Crystal record: SrZrSO6 (P312)

SrZrSO6 was built from SrZrTeO6 (P312; itself a constructed crystal) by replacing Te by S.

Structure relaxed by HSE06 in the program VASP. Also run on that structure: RPA@r2SCAN (VASP). Relaxed separately: r2SCAN (VASP).

Computing times, on virtual CPUs of a shared Intel Xeon server
Method | k-points | One run
HSE06 (VASP) | 3×3×3 | 7 min on 4 CPUs
r2SCAN (VASP) | 6×6×5 | 1.9 min on 1 CPU
SCAN (VASP) | 6×6×5 | 2.8 min on 1 CPU
TASK (VASP) | 6×6×5 | 1.7 min on 1 CPU
DD-r2SCANH (VASP) | 3×3×3 | 8.3 min on 2 CPUs
RPA@r2SCAN (VASP) | n/a | 41 min on 16 CPUs
One run is the wall time to compute the 9-atom cell from scratch, at fixed geometry with those k-points, plus any analysis of its bands, orbitals and charges, which differs between methods. One run of DD-r2SCANH (VASP) leaves out the run for its permittivity. Semilocal runs correct the energies, forces and stresses of HSE06 (VASP) for a coarse k-mesh, and a single run's time leaves them out. The RPA's time for a cell covers about twenty starts of its program, on the primitive cell and several k-meshes, which count as one run.

The formation energy's elemental references include the S8 molecule. The RPA's numerical error is about 5 meV per atom in a crystal with a clear gap and 15 in one without, or at times three times that, so it doesn't resolve smaller differences. The HSE06 k-mesh is coarse, which can put its gap about 0.05 eV off.

The crystal is trigonal (P312). Its primitive cell in POSCAR format:
SrZrSO6
1.0
5.1019 0 0
-2.551 4.4184 0
0 0 5.1995
O Sr Zr S
6 1 1 1
Direct
0.4088 0.0595 0.6856
0.9405 0.3492 0.6856
0.6508 0.5912 0.6856
0.9405 0.5912 0.3144
0.6508 0.0595 0.3144
0.4088 0.3492 0.3144
0 0 0
0.3333 0.6667 0.5
0.6667 0.3333 0.5

Sr has 6 O at 2.55 Å; Zr has 6 O at 2.08 Å; S has 6 O at 1.67 Å.

At 0 K, the machine-learned potential PET-OMat-S finds no imaginary vibration in a supercell of 72 atoms.

Property | Method and value
Band gap (eV) | HSE06 gives 4.09, r2SCAN gives 2.81
Formation energy (eV/atom) | HSE06 gives −2.276, r2SCAN gives −2.377, RPA@r2SCAN gives −2.298
Volume per atom (Å³) | HSE06 gives 13.02, r2SCAN gives 13.11
Harmonic-mean electron mass (m_e) | r2SCAN gives 0.618

In HSE06 the gap is nearly direct. TASK in the program VASP disagrees on the harmonic-mean electron mass, giving 0.819 m_e. The hybrid DD-r2SCANH in the program VASP disagrees on the band gap, giving 5.31 eV.